Relaxed point defects in CsTb5S8 (C2/m)

Each is one defect in a periodic cell, named by the atoms that it adds and removes. Nearby atoms may have rearranged, and its site needn't be the most stable one. Unless it was free, the lattice is the bulk crystal's, which may come from another functional.

One S vacancy (Cs4S31Tb20, charge +2), relaxed in r2SCAN+rVV10:
55
Lattice="-10.1974 -5.9956 -0.1083 -7.862 1.9985 -9.4142 2.3354 -7.9942 -9.3058" pbc="T T T"
S -9.023 -8.021 -18.714
Tb -10.133 -9.753 -17.093
S -14.805 -9.991 -15.933
S -11.008 -7.93 -15.419
S -7.969 -5.981 -15.396
Tb -13.624 -7.991 -14.675
Tb -3.363 -5.996 -14.6
Tb -6.696 -7.987 -14.064
Tb -6.681 -4.004 -14.008
Tb -9.994 -9.993 -13.508
Tb -10.002 -5.97 -13.544
S -12.6 -9.991 -12.817
S -15.619 -7.94 -12.813
S -12.618 -5.935 -12.798
S -5.452 -10.007 -12.7
S -2.404 -8.005 -12.702
S -5.401 -6.011 -12.713
S -8.775 -11.985 -12.29
S -8.805 -7.98 -12.289
S -8.833 -3.992 -12.212
Tb -13.859 -4.002 -11.173
Tb -13.489 -7.994 -11
Tb -3.39 -10.004 -10.857
Tb -3.342 -6.01 -10.892
Cs -7.438 -6.039 -9.553
Cs -7.393 -1.92 -9.551
S -14.472 -5.952 -9.522
S -14.477 -2.083 -9.489
Cs -7.971 -10.001 -9.378
S -4.345 -7.997 -9.398
S -11.317 -7.944 -9.388
S -1.107 -5.991 -9.359
S -4.311 -3.984 -9.426
Cs 2 -8.019 -9.156
Tb -2.125 -7.939 -7.87
Tb -2.103 -4.034 -7.877
Tb -12.48 -6.22 -7.784
S -6.937 -8.001 -6.565
S -6.936 -3.979 -6.576
S -6.915 -0.011 -6.526
S -10.342 -5.967 -6.166
S -13.279 -3.993 -6.209
S -10.338 -1.985 -6.15
S -3.107 -5.991 -6.048
S -0.113 -4.063 -6.001
S -3.15 -2.059 -6.012
Tb -5.722 -5.989 -5.351
Tb -5.762 -2.012 -5.232
Tb -9.083 -8.021 -4.856
Tb -9.055 -3.961 -4.831
Tb -12.326 -5.978 -4.204
Tb -2.151 -4.018 -4.133
S -7.86 -5.996 -3.504
S -4.765 -4.049 -3.366
S -0.932 -2.008 -2.901

One Cs vacancy (Cs3S32Tb20, charge -1), relaxed in r2SCAN+rVV10:
55
Lattice="-10.1974 -5.9956 -0.1083 -7.862 1.9985 -9.4142 2.3354 -7.9942 -9.3058" pbc="T T T"
S -14.771 -9.991 -15.871
S -10.971 -7.983 -15.464
S -7.95 -5.997 -15.389
Tb -13.567 -7.984 -14.655
Tb -3.37 -5.996 -14.544
Tb -6.689 -7.993 -14.04
Tb -6.692 -3.99 -14.037
Tb -10.009 -9.983 -13.608
Tb -10.006 -5.984 -13.569
S -12.595 -9.986 -12.779
S -15.634 -7.964 -12.805
S -12.609 -5.983 -12.787
S -5.445 -10.011 -12.693
S -2.402 -7.995 -12.665
S -5.434 -5.988 -12.678
S -8.814 -11.986 -12.375
S -8.821 -8.004 -12.294
S -8.816 -3.982 -12.28
Tb -13.593 -8.001 -10.959
Tb -13.668 -3.999 -10.95
Tb -3.408 -9.994 -10.839
Tb -3.394 -5.999 -10.839
S -11.342 -7.988 -9.455
S -14.571 -6.021 -9.483
S -11.376 -3.997 -9.484
S -14.572 -1.984 -9.472
Cs -7.875 -10.479 -9.412
S -1.153 -10.002 -9.368
S -4.337 -7.991 -9.355
Cs -7.869 -5.992 -9.417
S -1.154 -5.966 -9.352
S -4.378 -3.998 -9.384
Cs -7.847 -1.508 -9.425
Tb -12.329 -5.986 -8
Tb -12.315 -1.995 -8.003
Tb -2.05 -7.989 -7.884
Tb -2.129 -3.983 -7.877
S -6.904 -8.004 -6.55
S -6.906 -3.982 -6.547
S -6.906 -0.001 -6.458
S -10.286 -6 -6.164
S -13.32 -3.991 -6.175
S -3.114 -6.004 -6.056
S -10.278 -1.977 -6.148
S -3.124 -1.999 -6.056
S -0.086 -4.021 -6.034
Tb -5.715 -5.995 -5.27
Tb -5.711 -2.009 -5.229
Tb -9.032 -7.995 -4.8
Tb -9.036 -3.995 -4.797
Tb -12.348 -5.986 -4.296
Tb -2.154 -4.008 -4.185
S -7.769 -5.991 -3.448
S -4.746 -4.006 -3.371
S -0.955 -1.997 -2.969

One Tb vacancy (Cs4S32Tb19, charge -3), relaxed in r2SCAN+rVV10:
55
Lattice="-10.1974 -5.9956 -0.1083 -7.862 1.9985 -9.4142 2.3354 -7.9942 -9.3058" pbc="T T T"
S -9.031 -8.049 -18.698
S -14.897 -9.841 -16.022
S -10.991 -7.977 -15.477
S -7.969 -5.998 -15.446
Tb -13.594 -8.116 -14.681
Tb -6.589 -7.942 -14.094
Tb -6.589 -4.053 -14.096
Tb -10.018 -10.017 -13.606
Tb -9.994 -6.011 -13.596
S -15.632 -7.981 -12.805
S -12.585 -5.969 -12.781
S -5.438 -10.002 -12.698
S -12.532 -9.843 -12.702
S -2.336 -8.157 -12.573
S -5.634 -5.988 -12.524
S -8.792 -11.999 -12.298
S -8.826 -8.005 -12.327
S -8.836 -3.992 -12.322
Tb -3.363 -6 -11.121
Tb -13.575 -7.993 -10.965
Tb -13.545 -4.004 -10.991
Tb -3.389 -10.018 -10.849
S -14.561 -5.968 -9.511
Cs -7.538 -5.995 -9.543
S -14.588 -2.046 -9.514
S -11.359 -7.963 -9.386
S -4.333 -7.968 -9.441
S -1.153 -5.969 -9.374
Cs -17.711 -3.996 -9.411
S -11.348 -3.981 -9.424
S -4.354 -4.032 -9.446
Cs -8.159 -9.964 -9.313
Cs -8.182 -2.011 -9.297
Tb -2.115 -7.973 -7.92
Tb -12.368 -5.938 -7.92
Tb -2.174 -4.004 -7.892
Tb -12.42 -2.051 -7.899
S -7.02 -0.134 -6.596
S -6.893 -7.983 -6.506
S -6.892 -4.006 -6.505
S -10.264 -6.016 -6.125
S -3.124 -6.002 -6.073
S -13.279 -4.014 -6.119
S -10.291 -1.982 -6.128
S -3.125 -2.005 -6.055
S -0.115 -4.005 -6.019
Tb -5.731 -1.876 -5.263
Tb -5.699 -6 -5.227
Tb -9.022 -8.011 -4.773
Tb -9.025 -3.974 -4.789
Tb -12.38 -5.954 -4.298
Tb -2.131 -3.995 -4.188
S -7.776 -5.987 -3.4
S -4.722 -4.024 -3.371
S -0.943 -1.991 -2.91

One Tb vacancy (Cs4S32Tb19, charge -2, atomic moments summing to 0.6 μB), relaxed in r2SCAN+rVV10:
55
Lattice="-10.1974 -5.9956 -0.1083 -7.862 1.9985 -9.4142 2.3354 -7.9942 -9.3058" pbc="T T T"
S -9.007 -8.021 -18.713
S -14.875 -9.902 -16.022
S -10.983 -7.982 -15.483
S -7.974 -6.034 -15.407
Tb -13.589 -8.135 -14.687
Tb -6.602 -4.057 -14.115
Tb -6.672 -7.93 -13.922
Tb -10.048 -10 -13.615
Tb -10.029 -5.997 -13.594
S -15.636 -7.996 -12.815
S -12.611 -5.962 -12.781
S -5.443 -10.018 -12.669
S -12.534 -9.84 -12.693
S -2.363 -8.131 -12.621
S -5.606 -5.972 -12.523
S -8.807 -11.978 -12.314
S -8.871 -8.002 -12.288
S -8.838 -3.994 -12.338
Tb -3.34 -5.99 -11.089
Tb -13.594 -7.981 -10.963
Tb -13.552 -3.998 -10.975
Tb -3.375 -9.997 -10.842
S -14.569 -5.96 -9.481
Cs -7.537 -6.01 -9.522
Cs -17.764 -3.976 -9.509
S -14.568 -2.024 -9.506
S -11.36 -7.962 -9.401
S -4.315 -7.961 -9.43
S -1.131 -5.965 -9.372
S -11.329 -3.972 -9.442
S -4.359 -4.027 -9.445
Cs -8.132 -2.045 -9.425
Cs -8.141 -9.972 -9.304
Tb -2.097 -7.959 -7.907
Tb -12.332 -5.938 -7.945
Tb -2.171 -4 -7.901
Tb -12.38 -2.022 -7.929
S -7.149 -0.197 -6.604
S -6.893 -8.002 -6.509
S -6.892 -3.987 -6.503
S -10.263 -6.015 -6.122
S -3.121 -5.996 -6.067
S -13.234 -3.977 -6.125
S -10.228 -1.957 -6.138
S -3.131 -1.991 -6.065
S -0.113 -4.007 -6.028
Tb -5.702 -6.015 -5.239
Tb -5.7 -1.952 -5.202
Tb -9.019 -8.019 -4.775
Tb -9.026 -3.991 -4.77
Tb -12.373 -5.965 -4.293
Tb -2.131 -3.992 -4.197
S -7.77 -5.992 -3.398
S -4.729 -4.016 -3.38
S -0.945 -1.991 -2.909

One interstitial S atom (Cs4S33Tb20, charge -2), loosely relaxed in r2SCAN+rVV10:
57
Lattice="-10.1974 -5.9956 -0.1083 -7.862 1.9985 -9.4142 2.3354 -7.9942 -9.3058" pbc="T T T"
Tb -10.443 -9.882 -17.213
S -14.824 -10.088 -15.982
S -8.019 -5.96 -15.427
S -10.673 -7.996 -15.095
Tb -13.433 -7.989 -14.93
Tb -3.411 -6.031 -14.578
Tb -6.729 -7.967 -14.12
Tb -6.663 -3.999 -14.103
Tb -9.914 -9.975 -13.465
Tb -9.924 -5.991 -13.471
S -12.57 -9.958 -12.906
S -15.549 -7.998 -12.943
S -12.58 -6.026 -12.896
S -5.406 -5.982 -12.756
S -5.503 -9.98 -12.722
S -2.432 -8.024 -12.668
S -8.79 -12.07 -12.259
S -8.773 -3.918 -12.268
S -8.688 -7.979 -12.16
Tb -13.568 -8.007 -11.065
Tb -3.145 -5.906 -10.95
Tb -13.384 -4.096 -11.044
Tb -3.777 -10 -10.612
S -14.768 -2.402 -9.765
S -4.52 -7.591 -9.665
S -14.492 -6.055 -9.552
Cs -17.777 -4.097 -9.632
Cs -7.481 -5.847 -9.53
S -4.312 -3.968 -9.461
S -11.352 -7.996 -9.448
Cs -8.118 -10.007 -9.263
S -1.363 -10.013 -9.328
S -11.378 -3.904 -9.31
S -1.147 -6.076 -9.201
Cs -8.46 -1.949 -9.204
S -4.61 -9.979 -7.989
Tb -12.314 -5.98 -7.97
Tb -2.152 -4.016 -7.872
Tb -2.512 -8.107 -7.809
S -6.987 -7.895 -6.56
S -6.924 -3.942 -6.529
S -6.921 -0.059 -6.532
S -10.322 -6.017 -6.091
S -13.334 -4.013 -6.1
S -10.343 -2.037 -6.121
S -3.139 -2.007 -6.055
S -3.146 -5.984 -6.002
S -0.116 -3.987 -6.012
Tb -5.752 -5.964 -5.265
Tb -5.706 -2.005 -5.151
Tb -8.995 -8.007 -4.755
Tb -9.043 -4.011 -4.774
Tb -12.385 -6.019 -4.27
Tb -2.178 -3.982 -4.176
S -7.747 -6.007 -3.427
S -4.759 -3.976 -3.356
S -0.958 -2.006 -2.886

One interstitial S atom (Cs4S33Tb20, charge -1, atomic moments summing to 0.7 μB), loosely relaxed in r2SCAN+rVV10:
57
Lattice="-10.1974 -5.9956 -0.1083 -7.862 1.9985 -9.4142 2.3354 -7.9942 -9.3058" pbc="T T T"
S -14.806 -10.074 -15.975
S -8.002 -5.973 -15.423
S -10.762 -7.999 -15.173
Tb -13.492 -7.972 -14.921
Tb -3.405 -6.035 -14.568
Tb -6.713 -7.98 -14.105
Tb -6.665 -3.994 -14.087
Tb -9.939 -9.981 -13.49
Tb -9.951 -5.992 -13.49
S -12.581 -9.969 -12.886
S -15.542 -7.993 -12.943
S -12.59 -6.023 -12.881
S -5.496 -9.99 -12.707
S -5.412 -5.989 -12.725
S -2.441 -8.031 -12.64
S -8.8 -12.052 -12.265
S -8.775 -3.94 -12.276
S -8.716 -7.98 -12.199
Tb -13.574 -8.008 -11.043
Tb -13.408 -4.107 -11.032
Tb -3.192 -5.904 -10.942
Tb -3.69 -10.009 -10.68
Cs -17.801 -4.082 -9.622
S -14.708 -2.388 -9.643
S -4.475 -7.614 -9.502
S -14.514 -6.051 -9.543
Cs -7.559 -5.882 -9.511
S -11.357 -8.001 -9.44
S -4.336 -3.977 -9.45
Cs -8.197 -10.007 -9.277
S -1.305 -10.015 -9.342
S -11.347 -3.923 -9.329
S -1.136 -6.045 -9.229
Cs -8.344 -1.965 -9.228
S -4.751 -9.926 -8.228
Tb -12.322 -5.985 -7.97
Tb -2.17 -4.002 -7.855
Tb -12.644 -1.92 -7.935
Tb -2.342 -8.07 -7.831
S -6.987 -7.893 -6.562
S -6.927 -3.951 -6.524
S -6.923 -0.046 -6.539
S -10.327 -6.019 -6.089
S -13.335 -4.007 -6.107
S -10.339 -2.026 -6.128
S -3.14 -5.996 -6.009
S -0.12 -3.988 -5.996
S -3.138 -2.004 -6.04
Tb -5.744 -5.966 -5.262
Tb -5.714 -1.999 -5.177
Tb -9.049 -4.015 -4.771
Tb -9.005 -7.996 -4.746
Tb -12.387 -6.014 -4.257
Tb -2.182 -3.99 -4.161
S -7.741 -5.995 -3.405
S -4.774 -3.972 -3.344
S -0.954 -2.009 -2.886

One interstitial Cs atom (Cs5S32Tb20, charge +1), relaxed in r2SCAN+rVV10:
57
Lattice="-10.1974 -5.9956 -0.1083 -7.862 1.9985 -9.4142 2.3354 -7.9942 -9.3058" pbc="T T T"
Cs -6.108 -6.413 -18.331
S -14.8 -9.98 -16.004
S -10.963 -8.027 -15.45
S -7.981 -6.077 -15.37
Tb -13.56 -8.019 -14.664
Tb -3.355 -5.979 -14.597
Tb -6.723 -4.02 -14.121
Tb -6.638 -7.999 -13.93
Tb -10.024 -9.983 -13.624
Tb -10.005 -6.038 -13.51
S -12.603 -9.995 -12.8
S -15.661 -8.049 -12.834
S -12.611 -6.046 -12.77
S -5.375 -10.074 -12.71
S -2.395 -7.986 -12.707
S -5.383 -5.942 -12.708
S -8.868 -12.039 -12.484
S -8.775 -4.027 -12.289
S -8.802 -8.051 -12.232
Tb -13.693 -8.006 -10.975
Tb -13.478 -4.053 -10.959
Tb -3.244 -9.993 -10.877
Tb -3.299 -6.019 -10.879
Cs -6.867 -11.547 -10.146
Cs -7.417 -5.836 -9.585
S -14.609 -5.972 -9.501
S -11.22 -4.095 -9.458
Cs -7.596 -2.054 -9.497
S -11.565 -8.024 -9.438
S -4.363 -8.036 -9.439
S -4.424 -4.061 -9.425
S -14.211 -2.033 -9.442
S -1.104 -9.94 -9.3
S -1.142 -5.985 -9.236
Cs -8.737 -9.137 -8.793
Tb -12.36 -5.989 -7.975
Tb -12.064 -2.051 -7.98
Tb -2.218 -8.003 -7.799
Tb -2.293 -4.028 -7.801
S -6.862 -4.027 -6.557
S -6.916 -0.019 -6.469
S -6.89 -7.961 -6.415
S -10.266 -6.102 -6.171
S -13.293 -3.984 -6.201
S -10.192 -1.941 -6.079
S -3.122 -6.031 -5.975
S -3.129 -2.025 -6.026
S -0.158 -3.967 -5.942
Tb -5.707 -2.023 -5.253
Tb -5.701 -5.984 -5.178
Tb -9.032 -4.043 -4.903
Tb -9.014 -7.979 -4.635
Tb -12.361 -6.053 -4.345
Tb -2.134 -4.019 -4.091
S -4.722 -4.008 -3.368
S -7.771 -5.917 -3.33
S -0.967 -1.988 -2.839

One interstitial Tb atom (Cs4S32Tb21, charge +3), relaxed in r2SCAN+rVV10:
57
Lattice="-10.1974 -5.9956 -0.1083 -7.862 1.9985 -9.4142 2.3354 -7.9942 -9.3058" pbc="T T T"
S -14.659 -10.166 -15.941
S -10.96 -8.036 -15.447
S -7.95 -5.99 -15.446
Tb -13.549 -8.002 -14.684
Tb -6.728 -7.968 -14.057
Tb -6.727 -3.987 -14.064
Tb -3.423 -5.986 -14.037
Tb -10.002 -9.939 -13.554
Tb -9.998 -5.974 -13.571
S -15.588 -8.019 -12.834
S -12.594 -6.034 -12.832
S -12.574 -9.988 -12.663
S -5.396 -9.92 -12.738
S -2.369 -7.975 -12.555
S -5.567 -5.977 -12.535
S -8.849 -11.984 -12.333
S -8.793 -7.982 -12.308
S -8.8 -3.971 -12.328
Tb -13.304 -3.985 -11.142
Tb -13.564 -8.036 -10.98
Tb -3.422 -9.923 -10.874
Tb -3.544 -5.98 -10.627
S -11.318 -8.008 -9.489
S -14.484 -5.912 -9.54
S -14.504 -2.072 -9.542
Cs -7.705 -2.005 -9.498
Cs -8.004 -9.954 -9.379
S -1.204 -9.934 -9.357
Cs 1.558 -7.962 -9.353
Cs -7.859 -5.975 -9.404
S -11.206 -3.969 -9.448
S -4.478 -8.056 -9.306
S -1.248 -5.998 -9.293
S -4.407 -3.894 -9.281
Tb -15.481 -3.995 -8.075
Tb -12.108 -6.011 -7.998
Tb -12.138 -1.951 -7.983
Tb -2.24 -7.987 -7.791
Tb -2.109 -3.961 -7.82
S -6.904 -8.028 -6.522
S -6.929 -3.932 -6.521
S -6.797 0.188 -6.517
S -13.489 -3.992 -6.302
S -10.253 -5.956 -6.083
S -10.27 -2.022 -6.078
S -3.082 -1.938 -6.058
S -3.103 -5.969 -6.005
S -0.046 -3.981 -6.013
Tb -5.726 -5.972 -5.341
Tb -5.675 -1.99 -5.272
Tb -8.979 -7.982 -4.726
Tb -8.985 -3.991 -4.675
Tb -12.327 -6.033 -4.283
Tb -2.125 -3.96 -4.171
S -7.67 -5.991 -3.382
S -4.725 -3.924 -3.405
S -0.92 -1.975 -2.883

One interstitial Tb atom (Cs4S32Tb21, charge +2, atomic moments summing to 0.7 μB), relaxed in r2SCAN+rVV10:
57
Lattice="-10.1974 -5.9956 -0.1083 -7.862 1.9985 -9.4142 2.3354 -7.9942 -9.3058" pbc="T T T"
S -14.685 -10.129 -15.927
S -10.969 -8.027 -15.456
S -7.955 -5.992 -15.454
Tb -13.553 -8.011 -14.665
Tb -6.7 -7.951 -14.054
Tb -3.365 -5.988 -14.069
Tb -6.71 -4.001 -14.065
Tb -9.998 -9.944 -13.573
Tb -9.996 -5.974 -13.578
S -15.593 -8.014 -12.817
S -12.593 -6.018 -12.816
S -12.559 -9.953 -12.661
S -5.405 -9.934 -12.722
S -2.358 -8.02 -12.548
S -5.577 -5.972 -12.545
S -8.845 -11.986 -12.34
S -8.803 -7.982 -12.314
S -8.808 -3.973 -12.324
Tb -13.367 -3.985 -11.109
Tb -13.555 -8.027 -10.966
Tb -3.427 -9.937 -10.855
Tb -3.515 -5.973 -10.723
S -11.304 -8.004 -9.476
S -14.489 -5.923 -9.51
S -11.227 -3.971 -9.459
S -14.512 -2.064 -9.512
Cs -7.669 -2 -9.498
Cs -8 -9.956 -9.37
Cs 1.565 -7.968 -9.36
Cs -7.821 -5.974 -9.427
S -1.199 -9.934 -9.348
S -4.468 -8.035 -9.334
S -1.234 -5.998 -9.299
S -4.405 -3.912 -9.306
Tb -12.126 -6.005 -7.996
Tb -15.505 -3.995 -7.99
Tb -12.155 -1.958 -7.983
Tb -2.246 -7.973 -7.808
Tb -2.121 -3.969 -7.84
S -6.898 -8.023 -6.516
S -6.914 -3.94 -6.51
S -6.825 0.152 -6.507
S -13.435 -3.988 -6.274
S -10.245 -5.969 -6.092
S -10.262 -2.005 -6.091
S -3.092 -1.945 -6.069
S -3.111 -5.966 -6.015
S -0.062 -3.985 -6.016
Tb -5.722 -5.978 -5.318
Tb -5.678 -1.973 -5.249
Tb -8.985 -7.994 -4.735
Tb -8.992 -3.981 -4.698
Tb -12.34 -6.021 -4.303
Tb -2.128 -3.968 -4.173
S -7.696 -5.988 -3.386
S -4.732 -3.942 -3.397
S -0.931 -1.971 -2.896

S in place of one Cs atom (Cs3S33Tb20, charge +1), relaxed in r2SCAN+rVV10:
56
Lattice="-10.1974 -5.9956 -0.1083 -7.862 1.9985 -9.4142 2.3354 -7.9942 -9.3058" pbc="T T T"
S -12.337 -10.086 -18.548
S -13.9 -11.13 -17.633
S -14.749 -9.922 -16.135
S -10.952 -8.036 -15.494
S -7.976 -6.029 -15.437
Tb -13.484 -7.888 -14.66
Tb -3.338 -6.024 -14.62
Tb -6.696 -7.983 -14.028
Tb -6.851 -4.018 -14.045
Tb -10.019 -10.014 -13.571
Tb -10.036 -6.032 -13.608
S -15.607 -8.058 -12.967
S -12.632 -9.999 -12.848
S -12.627 -6.021 -12.805
S -5.432 -5.935 -12.79
S -5.493 -10.032 -12.696
S -2.452 -8.005 -12.7
S -8.833 -12.017 -12.335
S -8.831 -8.001 -12.301
S -8.861 -4 -12.332
Tb -13.665 -8.055 -10.984
Tb -13.611 -4.113 -11.037
Tb -3.482 -9.884 -10.94
Tb -3.456 -5.989 -10.89
S -11.427 -8.05 -9.486
S -14.587 -6.015 -9.515
S -11.392 -4.035 -9.506
Cs -8.238 -10.146 -9.438
S -4.412 -7.996 -9.394
S -1.244 -5.986 -9.378
Cs -7.839 -5.941 -9.447
S -4.468 -4.018 -9.416
Cs -7.881 -1.572 -9.437
Tb -12.331 -6.045 -7.999
Tb -2.113 -8.011 -7.913
Tb -2.237 -4.023 -7.875
Tb -12.159 -2.074 -7.916
S -6.915 -8.016 -6.578
S -6.968 -3.994 -6.554
S -6.948 -0.006 -6.481
S -10.308 -6.023 -6.161
S -13.284 -4.022 -6.166
S -3.156 -6.039 -6.056
S -0.144 -4.047 -6.066
S -10.248 -2.007 -6.098
S -3.174 -2.019 -6.058
Tb -5.757 -5.982 -5.309
Tb -5.764 -2.027 -5.273
Tb -9.066 -8.034 -4.837
Tb -9.061 -4.052 -4.753
Tb -12.356 -6.017 -4.273
Tb -2.232 -3.991 -4.196
S -7.775 -6.052 -3.442
S -4.823 -4.013 -3.337
S -0.961 -2.04 -2.977
S -3.645 -2.098 -0.109

S in place of one Cs atom (Cs3S33Tb20, charge -1), loosely relaxed in r2SCAN+rVV10:
56
Lattice="-10.1974 -5.9956 -0.1083 -7.862 1.9985 -9.4142 2.3354 -7.9942 -9.3058" pbc="T T T"
S -14.764 -9.989 -15.826
S -10.978 -7.942 -15.458
S -7.954 -5.967 -15.362
Tb -13.544 -7.996 -14.613
Tb -3.358 -5.998 -14.502
Tb -6.677 -7.968 -14.04
Tb -6.67 -3.994 -13.979
Tb -10.019 -9.905 -13.636
Tb -10.014 -5.984 -13.54
S -15.61 -7.944 -12.805
S -12.615 -5.97 -12.755
S -12.58 -9.976 -12.747
S -5.435 -9.985 -12.704
S -2.372 -8.001 -12.628
S -5.418 -5.993 -12.627
S -8.746 -11.768 -12.428
S -8.8 -7.966 -12.282
S -8.823 -3.989 -12.251
Tb -13.602 -7.996 -10.931
Tb -13.739 -4.029 -10.928
Tb -3.465 -9.991 -10.808
Tb -3.338 -6.005 -10.819
Cs -7.692 -6.012 -9.459
S -14.636 -2.005 -9.463
Cs -7.861 -10.487 -9.396
S -11.356 -7.967 -9.408
S -14.582 -6.043 -9.43
S -11.451 -4.014 -9.448
S -4.345 -4.006 -9.356
S -1.26 -10.082 -9.325
S -4.338 -7.963 -9.333
S -1.115 -5.969 -9.311
Cs -8.014 -1.684 -9.254
Tb -12.407 -2.037 -7.954
Tb -2.033 -8.016 -7.877
Tb -12.351 -5.988 -7.912
Tb -2.107 -3.972 -7.851
S -6.829 -8.007 -6.572
S -6.868 -3.961 -6.545
S -6.885 0.015 -6.443
S -10.273 -1.92 -6.19
S -10.288 -5.995 -6.097
S -13.313 -4 -6.094
S -3.11 -6.009 -6.039
S -0.101 -4.028 -5.957
S -3.081 -2.008 -5.964
Tb -5.699 -5.971 -5.244
Tb -5.681 -1.98 -5.206
Tb -8.933 -7.988 -4.904
Tb -9.033 -3.938 -4.833
Tb -2.238 -4.094 -4.191
Tb -12.251 -5.972 -4.086
S -7.788 -5.982 -3.484
S -4.778 -4.007 -3.333
S -0.769 -2.238 -2.913
S -1.012 -0.651 -1.63

S in place of one Cs atom (Cs3S33Tb20, charge -3), relaxed in r2SCAN+rVV10:
56
Lattice="-10.1974 -5.9956 -0.1083 -7.862 1.9985 -9.4142 2.3354 -7.9942 -9.3058" pbc="T T T"
S -14.747 -10.011 -15.817
S -10.896 -7.951 -15.55
S -7.882 -5.99 -15.23
Tb -13.501 -7.989 -14.695
Tb -3.317 -6.003 -14.497
Tb -6.674 -8.051 -14.022
Tb -6.657 -3.946 -13.982
Tb -10.027 -10.017 -13.704
Tb -10.015 -5.995 -13.621
S -15.603 -7.879 -12.881
S -5.471 -10.107 -12.757
S -12.583 -9.974 -12.791
S -12.607 -5.985 -12.817
S -5.473 -6.012 -12.666
S -2.359 -8.005 -12.589
S -8.756 -11.966 -12.489
S -8.854 -8.037 -12.328
S -8.853 -3.963 -12.318
Tb -13.612 -7.989 -10.983
Tb -13.729 -4.038 -10.994
Tb -3.551 -9.96 -10.86
Tb -3.515 -6.053 -10.83
S -1.178 -5.834 -9.635
S -11.41 -7.961 -9.454
S -14.6 -6.035 -9.5
S -11.48 -4.043 -9.498
Cs -7.928 -10.645 -9.38
Cs -8.078 -5.98 -9.419
S -4.44 -3.987 -9.437
Cs -7.837 -1.379 -9.399
S -4.117 -8.008 -9.213
S 1.17 -8.021 -8.955
Tb -1.439 -8.017 -8.053
Tb -12.387 -2.01 -8.073
Tb -2.176 -3.993 -7.938
Tb -12.402 -5.995 -7.834
S -6.817 -8.028 -6.625
S -6.832 -3.973 -6.594
S -10.063 -6.014 -6.508
S -6.851 -0.016 -6.385
S -13.381 -3.855 -6.295
S -3.167 -2.147 -6.176
S -10.269 -1.947 -6.249
S -3.026 -6.055 -6.142
S -0.07 -4.084 -6.119
Tb -5.644 -6.004 -5.344
Tb -5.651 -2.044 -5.211
Tb -9.059 -7.951 -4.992
Tb -9.083 -4.074 -4.989
Tb -2.176 -3.982 -4.277
S -7.761 -6.004 -3.584
S -4.747 -4.052 -3.402
S -0.867 -2.055 -3.075
Tb -2.172 -0.029 -1.977
S -3.53 -2.187 -0.374
S -6.788 -4.009 -0.119

S in place of one Cs atom (Cs3S33Tb20, charge -2, atomic moments summing to 0.7 μB), loosely relaxed in r2SCAN+rVV10:
56
Lattice="-10.1974 -5.9956 -0.1083 -7.862 1.9985 -9.4142 2.3354 -7.9942 -9.3058" pbc="T T T"
S -14.716 -10.017 -15.835
S -10.918 -8.003 -15.524
S -7.85 -5.995 -15.43
Tb -13.492 -7.999 -14.662
Tb -3.349 -6.021 -14.465
Tb -6.669 -8.01 -14.033
Tb -6.648 -3.984 -14.017
Tb -10.009 -6.002 -13.746
Tb -10.001 -9.921 -13.603
S -12.581 -9.976 -12.754
S -15.58 -7.95 -12.845
S -12.568 -5.986 -12.803
S -5.437 -10.027 -12.691
S -2.417 -8.001 -12.6
S -5.452 -6.003 -12.637
S -8.671 -11.794 -12.385
S -8.81 -7.935 -12.318
S -8.809 -4.066 -12.324
Tb -13.572 -7.987 -10.964
Tb -13.669 -4.039 -10.954
Tb -3.438 -10.058 -10.822
Tb -3.441 -5.961 -10.791
S 0.533 -8.004 -10.111
S -11.354 -0.403 -9.606
S -14.596 -6.038 -9.477
S -1.165 -5.609 -9.477
S -14.638 -2.048 -9.476
S -11.406 -7.911 -9.357
Cs -8.181 -5.973 -9.35
S -11.436 -4.099 -9.404
S -4.444 -3.939 -9.385
Cs -7.83 -1.531 -9.368
Cs -7.907 -10.52 -9.338
S -4.031 -8.018 -9.261
Tb -1.461 -8.006 -8.289
Tb -12.409 -2.096 -7.939
Tb -12.449 -5.988 -7.829
Tb -2.223 -3.922 -7.81
S -6.848 -8.032 -6.593
S -6.857 -3.969 -6.547
S -6.861 -0.011 -6.424
S -10.26 -1.966 -6.176
S -3.067 -6.006 -6.101
S -0.07 -4.074 -6.07
S -10.356 -6.005 -6.036
S -13.3 -4.014 -6.01
S -3.099 -1.993 -5.911
Tb -5.661 -6.01 -5.304
Tb -5.679 -2.008 -5.173
Tb -9.015 -8.022 -4.874
Tb -9.019 -4.006 -4.843
Tb -2.148 -4.075 -4.184
Tb -12.258 -6.01 -3.804
S -7.731 -6.023 -3.508
S -4.746 -4.056 -3.371
S -0.791 -2.216 -2.979
